Relaxed surfaces of K2Hf2O5 (C2/m)

Miller indices refer to the conventional cell with roughly a = 12.0 Å, b = 4.1 Å, c = 6.8 Å, beta = 101.0°. A slab's termination, or an adsorbate's site, needn't be the most stable one. Unless it was free, the lattice is the bulk crystal's, which may come from another functional.

A (111) slab (8 Hf, 8 K and 20 O atoms), relaxed in r2SCAN with the first 16 atoms held:
36
Lattice="6.4582 0 0 0.2822 7.8353 0 0 0 27.2847" pbc="T T F"
O 1.415 0.499 11.26
Hf 4.197 3.796 11.873
O 5.999 2.95 12.037
K 1.074 5.896 11.971
K 4.466 0.005 12.102
Hf 1.343 2.105 12.2
O 4.126 5.402 12.813
O 3.285 2.364 13.082
O 1.056 1.603 14.203
O 0.497 6.4 14.471
Hf 2.998 1.862 15.084
O 4.8 1.016 15.248
K 6.333 3.961 15.182
K 3.549 5.906 15.314
Hf 0.143 0.17 15.412
O 2.926 3.467 16.025
O 3.698 5.323 7.738
O 2.855 2.28 8.194
O 0.764 4.719 8.483
Hf 5.407 5.531 8.696
K 2.597 7.717 8.763
K 5.641 1.869 8.858
Hf 2.614 3.982 8.868
O 5.395 7.226 9.513
O 4.577 4.225 9.919
O 2.264 3.564 10.951
O 2.077 0.403 16.334
O 6.504 7.577 17.366
O 5.686 4.575 17.772
K 5.158 2.097 18.427
Hf 2.009 7.82 18.417
K 2.026 4.084 18.521
Hf 5.674 6.271 18.589
O 3.859 7.083 18.802
O 1.486 1.686 19.091
O 0.925 6.479 19.547

A (201) slab (6 Hf, 6 K and 15 O atoms), relaxed in r2SCAN with the first 9 atoms held:
27
Lattice="3.9364 0 0 -1.9682 9.7806 0 0 0 27.4782" pbc="T T F"
K 1.968 1.658 12.001
O 0 5.487 12.242
Hf 1.968 5.312 12.906
O 0 0.494 13.27
O 1.968 7.127 13.739
O 1.968 3.98 14.208
Hf 1.968 8.943 14.572
O 0 8.768 15.236
K 0 2.816 15.477
O 1.968 0.82 8.072
K 1.968 6.929 8.228
Hf 0 0.851 8.758
O 0 5.568 9.003
O 1.968 9.102 9.841
O 0 2.372 9.99
Hf 0 4.343 10.408
O 1.968 4.277 11.048
K 0 8.208 11.363
K 0 6.047 16.115
O 0 0.197 16.43
Hf 1.968 0.131 17.071
O 1.968 2.102 17.488
O 1.968 5.153 17.637
O 0 8.687 18.475
Hf 1.968 3.623 18.72
K 1.968 7.326 19.25
O 0 3.654 19.406

A (112) slab (10 Hf, 10 K and 25 O atoms), relaxed in r2SCAN with the first 15 atoms held:
45
Lattice="6.4582 0 0 1.4819 10.284 0 0 0 28.5265" pbc="T T F"
O 3.285 1.418 12.626
K 1.074 5.12 12.674
O 1.697 7.658 12.76
O 4.126 4.388 13.32
K 4.749 6.926 13.406
O 1.056 0.344 13.454
Hf 1.625 8.89 14.155
O 6.282 9.745 14.263
Hf 2.998 0.315 14.372
K 6.333 2.279 15.121
O 3.567 8.861 15.073
O 6.956 4.818 15.207
O 2.926 1.547 15.767
K 3.549 4.086 15.853
O 1.338 7.788 15.901
O 2.535 3.154 7.872
K 0.653 1.608 8.013
O 3.944 5.963 8.471
Hf 2.736 4.425 9.176
O 1.045 5.531 9.348
Hf 5.541 5.875 9.603
K 2.693 7.902 10.196
O 0.889 0.338 10.327
O 4.688 4.226 10.294
O 5.3 7.288 10.832
O 2.326 3.202 10.927
K 6.373 9.644 11.276
Hf 1.322 1.54 11.716
Hf 4.242 3.143 11.968
O 6.122 2.48 12.187
O 4.959 6.726 16.34
Hf 6.839 6.063 16.559
Hf 3.301 7.666 16.811
K 6.191 9.846 17.25
O 2.297 6.004 17.6
O 5.781 1.917 17.694
O 6.393 4.979 18.232
O 3.734 8.868 18.2
K 1.93 1.304 18.33
Hf 5.54 3.33 18.923
O 3.578 3.675 19.178
Hf 1.887 4.78 19.351
O 0.679 3.242 20.055
K 3.97 7.598 20.513
O 2.088 6.052 20.654
